Relaxed structures from a DFT study of the reaction HCOOH* → COOH* + H* on Mo(110) precovered with 8.9 Cl per nm²

They can include metastable forms and reference structures, such as a clean host or a free molecule. Learned potentials proposed many of the starting structures, and made any amorphous part.

A slab (Cl10Mo64), relaxed in rev-vdW-DF2 with the first 32 atoms held:
74
Lattice="10.9074 0 0 -3.6358 10.2836 0 0 0 22.5" pbc="T T F"
Mo 0 0 6
Mo 2.727 0 6
Mo 5.454 0 6
Mo 8.181 0 6
Mo -0.909 2.571 6
Mo 1.818 2.571 6
Mo 4.545 2.571 6
Mo 7.272 2.571 6
Mo -1.818 5.142 6
Mo 0.909 5.142 6
Mo 3.636 5.142 6
Mo 6.363 5.142 6
Mo -2.727 7.713 6
Mo 0 7.713 6
Mo 2.727 7.713 6
Mo 5.454 7.713 6
Mo 0.909 1.285 8.226
Mo 3.636 1.285 8.226
Mo 6.363 1.285 8.226
Mo 9.089 1.285 8.226
Mo 0 3.856 8.226
Mo 2.727 3.856 8.226
Mo 5.454 3.856 8.226
Mo 8.181 3.856 8.226
Mo -0.909 6.427 8.226
Mo 1.818 6.427 8.226
Mo 4.545 6.427 8.226
Mo 7.272 6.427 8.226
Mo -1.818 8.998 8.226
Mo 0.909 8.998 8.226
Mo 3.636 8.998 8.226
Mo 6.363 8.998 8.226
Mo 8.174 0.004 10.343
Mo -0.905 2.57 10.441
Mo 1.815 2.581 10.45
Mo 0.905 5.146 10.357
Mo 3.626 5.141 10.449
Mo 2.728 7.709 10.441
Mo -0.001 -0.001 10.516
Mo 4.554 2.563 10.472
Mo 7.29 2.566 10.465
Mo -1.812 5.125 10.457
Mo 6.384 5.136 10.511
Mo 0.018 7.713 10.457
Mo 5.455 7.713 10.515
Mo -0.897 10.266 10.511
Mo 1.828 10.268 10.465
Mo 8.156 7.73 10.568
Mo 8.996 1.09 12.533
Mo 0.153 3.958 12.542
Mo 1.775 6.25 12.543
Mo 3.79 9.15 12.533
Mo 3.555 1.346 12.605
Mo 6.345 1.298 12.624
Mo 5.369 3.912 12.605
Mo -0.881 6.409 12.632
Mo 0.888 1.256 12.687
Mo 2.856 3.764 12.681
Mo 8.274 3.76 12.741
Mo 7.302 6.384 12.665
Mo 4.566 6.455 12.686
Mo 1.031 8.942 12.742
Mo -1.767 8.984 12.665
Mo 6.47 8.921 13.039
Cl -0.857 2.543 14.328
Cl 2.762 7.682 14.33
Cl 4.751 0.481 14.568
Cl 6.585 3.074 14.568
Cl 1.619 4.642 14.622
Cl 8.665 5.469 14.589
Cl -0.453 8.005 14.591
Cl 5.97 7.044 14.702
Cl -2.836 10.015 14.702
Cl 4.848 10.07 14.653
